Relaxed surfaces of TaW (Cmmm)

Miller indices refer to the conventional cell with roughly a = 3.2 Å, b = 4.6 Å, c = 4.5 Å. A slab's termination, or an adsorbate's site, needn't be the most stable one. Unless it was free, the lattice is the bulk crystal's, which may come from another functional.

A (010) slab with Ta4 beyond the crystal's formula (8 Ta and 4 W atoms), relaxed in r2SCAN:
12
Lattice="3.2258 0 0 0 4.5176 0 0 0 26.4174" pbc="T T F"
Ta 0 0 7.426
Ta 1.613 2.259 7.502
Ta 1.613 0 9.738
W 0 2.259 9.797
Ta 0 0 12.058
W 1.613 2.259 12.062
Ta 1.613 0 14.359
W 0 2.259 14.355
W 1.613 2.259 16.621
Ta 0 0 16.68
Ta 0 2.259 18.915
Ta 1.613 0 18.992

A (010) slab with Ta4 beyond the crystal's formula (14 Ta and 10 W atoms), relaxed in r2SCAN:
24
Lattice="4.5176 0 0 0 6.4515 0 0 0 26.4174" pbc="T T F"
Ta 0 0.043 7.433
Ta 0 3.179 7.433
Ta 2.259 4.837 7.5
W 2.259 1.611 7.61
Ta 0 4.838 9.724
W 2.259 0 9.779
Ta 0 1.611 9.757
W 2.259 3.224 9.782
W 2.259 1.613 12.069
Ta 0 3.228 12.063
W 2.259 4.838 12.061
Ta 0 6.448 12.061
W 2.259 0 14.348
Ta 0 1.616 14.357
W 2.259 3.227 14.356
Ta 0 4.836 14.355
W 2.259 1.613 16.639
W 2.259 4.84 16.635
Ta 0 0.002 16.661
Ta 0 3.227 16.693
W 2.259 0.002 18.808
Ta 2.259 3.228 18.918
Ta 0 1.57 18.985
Ta 0 4.885 18.984

A (010) slab (6 Ta and 6 W atoms), relaxed in r2SCAN:
12
Lattice="3.2258 0 0 0 4.5176 0 0 0 26.4174" pbc="T T F"
Ta 0 0 7.445
W 1.613 2.259 7.617
Ta 1.613 0 9.75
W 0 2.259 9.769
Ta 0 0 12.067
W 1.613 2.259 12.071
W 0 2.259 14.346
Ta 1.613 0 14.351
W 1.613 2.259 16.649
Ta 0 0 16.667
W 0 2.259 18.801
Ta 1.613 0 18.972

A (010) slab (4 Ta and 4 W atoms), relaxed in r2SCAN:
8
Lattice="3.2258 0 0 0 4.5176 0 0 0 21.8105" pbc="T T F"
Ta 0 0 7.433
W 1.613 2.259 7.611
Ta 1.613 0 9.739
W 0 2.259 9.758
Ta 0 0 12.072
W 1.613 2.259 12.053
W 0 2.259 14.2
Ta 1.613 0 14.378

A (010) slab with H2O added as an adsorbate (2 H, 1 O, 16 Ta and 16 W atoms), relaxed in r2SCAN with the first 16 atoms held:
35
Lattice="6.4515 4.5176 0 -6.4515 4.5176 0 0 0 21.8105" pbc="T T F"
Ta 0 0 6.183
Ta -3.226 4.518 6.183
Ta 0 4.518 6.183
Ta 3.226 4.518 6.183
W -1.613 2.259 6.361
W 1.613 2.259 6.361
W -1.613 6.776 6.361
W 1.613 6.776 6.361
W -3.226 2.259 8.508
W 0 2.259 8.508
W 3.226 2.259 8.508
Ta -4.839 4.518 8.489
Ta -1.613 4.518 8.489
Ta 1.613 4.518 8.489
Ta 4.839 4.518 8.489
W 0 6.776 8.508
W 1.613 2.248 10.808
W -1.614 2.259 10.796
Ta -6.451 4.517 10.824
Ta -3.227 4.517 10.824
Ta 0.006 4.518 10.821
Ta 3.22 4.518 10.821
W -1.612 6.776 10.796
W 1.613 6.788 10.811
W -3.217 2.261 12.946
W -0.01 2.26 12.941
W -3.216 6.777 12.941
W -0.009 6.779 12.946
Ta -1.605 4.519 13.116
Ta 1.613 4.514 13.14
Ta 4.831 4.519 13.116
Ta -4.839 4.514 13.256
O -4.841 4.639 15.534
H 0.829 0.639 15.78
H -4.065 5.165 15.78

A (010) slab with NH3 added as an adsorbate (3 H, 1 N, 16 Ta and 16 W atoms), relaxed in r2SCAN with the first 16 atoms held:
36
Lattice="6.4515 4.5176 0 -6.4515 4.5176 0 0 0 21.8105" pbc="T T F"
Ta 0 0 6.183
Ta -3.226 4.518 6.183
Ta 0 4.518 6.183
Ta 3.226 4.518 6.183
W -1.613 2.259 6.361
W 1.613 2.259 6.361
W -1.613 6.776 6.361
W 1.613 6.776 6.361
W -3.226 2.259 8.508
W 0 2.259 8.508
W 3.226 2.259 8.508
Ta -4.839 4.518 8.489
Ta -1.613 4.518 8.489
Ta 1.613 4.518 8.489
Ta 4.839 4.518 8.489
W 0 6.776 8.508
W 1.613 2.245 10.813
W -1.612 2.259 10.793
Ta -3.224 4.517 10.824
Ta 0.007 4.518 10.822
Ta 3.219 4.518 10.822
Ta 6.45 4.517 10.824
W -1.613 6.776 10.793
W 1.613 6.79 10.813
W -3.213 2.259 12.943
W -0.011 2.258 12.942
W -3.215 6.776 12.942
W -0.012 6.776 12.943
Ta -1.606 4.517 13.117
Ta 1.613 4.518 13.143
Ta 4.831 4.517 13.117
Ta -4.839 4.516 13.291
N -4.839 4.521 15.594
H -4.839 3.561 15.926
H -5.664 4.988 15.955
H -4.013 4.988 15.955

A (010) slab with NH3 added as an adsorbate (3 H, 1 N, 16 Ta and 16 W atoms), relaxed in r2SCAN with the first 16 atoms held:
36
Lattice="6.4515 4.5176 0 -6.4515 4.5176 0 0 0 21.8105" pbc="T T F"
Ta 0 0 6.183
Ta -3.226 4.518 6.183
Ta 0 4.518 6.183
Ta 3.226 4.518 6.183
W -1.613 2.259 6.361
W 1.613 2.259 6.361
W -1.613 6.776 6.361
W 1.613 6.776 6.361
W -3.226 2.259 8.508
W 0 2.259 8.508
W 3.226 2.259 8.508
Ta -4.839 4.518 8.489
Ta -1.613 4.518 8.489
Ta 1.613 4.518 8.489
Ta 4.839 4.518 8.489
W 0 6.776 8.508
Ta 0 0.018 10.832
W -1.614 2.259 10.807
W 1.614 2.259 10.806
Ta -3.226 4.518 10.813
Ta 0 4.5 10.832
Ta 3.226 4.518 10.813
W -1.611 6.777 10.8
W 1.611 6.777 10.8
W -3.223 2.259 12.941
W 3.224 2.259 12.941
W 0 6.775 12.959
W -0.001 2.26 13.111
Ta -4.832 4.504 13.12
Ta -1.622 4.535 13.119
Ta 1.622 4.534 13.119
Ta 4.832 4.504 13.12
N -0.001 2.274 15.432
H -0.807 1.78 15.801
H 0.842 1.846 15.8
H -0.039 3.231 15.775

A (111) slab (4 Ta and 4 W atoms), relaxed in r2SCAN:
8
Lattice="2.812 0 0 0.9618 5.2336 0 0 0 21.7427" pbc="T T F"
Ta 0.97 5.232 7.461
W 1.837 2.577 7.56
W 0.929 1.276 9.719
Ta 2.797 3.905 9.726
Ta 1.866 2.56 12.017
W 3.733 5.188 12.024
W 2.825 3.888 14.182
Ta 0.88 1.233 14.282

A (111) slab with H2O added as an adsorbate (2 H, 1 O, 12 Ta and 12 W atoms), relaxed in r2SCAN with the first 12 atoms held:
27
Lattice="3.7738 5.2336 0 -4.6622 5.2336 0 0 0 21.7427" pbc="T T F"
Ta -4.654 5.232 6.211
Ta -1.842 5.232 6.211
Ta 0.97 5.232 6.211
W -0.975 2.577 6.31
W 1.837 2.577 6.31
W -0.013 7.81 6.31
Ta -2.827 3.905 8.476
Ta -0.015 3.905 8.476
Ta 2.797 3.905 8.476
W -3.733 6.51 8.469
W -0.921 6.51 8.469
W 1.891 6.51 8.469
Ta -0.938 2.552 10.769
W -1.898 5.193 10.775
W 0.924 5.186 10.769
Ta -2.799 7.794 10.771
Ta 0.022 7.789 10.757
W -0.923 10.415 10.772
W -2.782 3.876 12.924
W 0.009 3.909 12.931
W -1.823 9.126 12.918
Ta -0.959 6.469 13.014
Ta 1.848 6.463 13.029
Ta 0.886 1.234 13.155
O -3.723 6.533 15.441
H -3.119 7.264 15.646
H -3.29 5.711 15.72

A (111) slab with H2O added as an adsorbate (2 H, 1 O, 12 Ta and 12 W atoms), relaxed in r2SCAN with the first 12 atoms held:
27
Lattice="3.7738 5.2336 0 -4.6622 5.2336 0 0 0 21.7427" pbc="T T F"
Ta -4.654 5.232 6.211
Ta -1.842 5.232 6.211
Ta 0.97 5.232 6.211
W -0.975 2.577 6.31
W 1.837 2.577 6.31
W -0.013 7.81 6.31
Ta -2.827 3.905 8.476
Ta -0.015 3.905 8.476
Ta 2.797 3.905 8.476
W -3.733 6.51 8.469
W -0.921 6.51 8.469
W 1.891 6.51 8.469
Ta -0.942 2.554 10.763
W -1.889 5.184 10.779
W 0.92 5.188 10.768
W 3.733 5.189 10.775
Ta -2.798 7.789 10.775
Ta 0.017 7.781 10.767
W -2.798 3.847 12.913
W 0.011 3.896 12.939
W -1.824 9.168 12.909
Ta 1.847 6.468 13.034
Ta 0.893 1.238 13.096
Ta -0.971 6.45 13.087
O -2.351 6.532 15.055
H -2.301 5.75 15.628
H -2.368 7.357 15.567

A (111) slab with NH3 added as an adsorbate (3 H, 1 N, 12 Ta and 12 W atoms), relaxed in r2SCAN with the first 12 atoms held:
28
Lattice="3.7738 5.2336 0 -4.6622 5.2336 0 0 0 21.7427" pbc="T T F"
Ta -4.654 5.232 6.211
Ta -1.842 5.232 6.211
Ta 0.97 5.232 6.211
W -0.975 2.577 6.31
W 1.837 2.577 6.31
W -0.013 7.81 6.31
Ta -2.827 3.905 8.476
Ta -0.015 3.905 8.476
Ta 2.797 3.905 8.476
W -3.733 6.51 8.469
W -0.921 6.51 8.469
W 1.891 6.51 8.469
Ta -0.936 2.551 10.769
W -1.9 5.194 10.778
W 0.923 5.186 10.765
Ta -2.798 7.797 10.771
Ta 0.021 7.789 10.758
W -0.92 10.413 10.774
W -2.776 3.871 12.931
W 0.006 3.908 12.933
W -1.826 9.129 12.915
Ta -0.96 6.47 13.02
Ta 1.843 6.461 13.018
Ta 0.89 1.236 13.187
N 0.862 1.303 15.499
H 0.044 1.815 15.816
H -3.837 5.594 15.873
H -2.975 7.007 15.855

A (111) slab with NH3 added as an adsorbate (3 H, 1 N, 12 Ta and 12 W atoms), relaxed in r2SCAN with the first 12 atoms held:
28
Lattice="3.7738 5.2336 0 -4.6622 5.2336 0 0 0 21.7427" pbc="T T F"
Ta -4.654 5.232 6.211
Ta -1.842 5.232 6.211
Ta 0.97 5.232 6.211
W -0.975 2.577 6.31
W 1.837 2.577 6.31
W -0.013 7.81 6.31
Ta -2.827 3.905 8.476
Ta -0.015 3.905 8.476
Ta 2.797 3.905 8.476
W -3.733 6.51 8.469
W -0.921 6.51 8.469
W 1.891 6.51 8.469
Ta -0.96 2.568 10.774
W -1.894 5.189 10.769
W 0.925 5.188 10.762
Ta -2.804 7.794 10.754
Ta 0.015 7.797 10.765
W -0.916 10.416 10.779
W 0.037 3.895 12.926
W -1.849 9.117 12.927
Ta 0.866 1.246 13.019
Ta 1.839 6.443 13.023
Ta -0.982 6.457 12.983
W -2.813 3.884 13.082
N -2.74 3.796 15.387
H -1.893 3.323 15.687
H -2.731 4.734 15.774
H 0.227 8.533 15.751
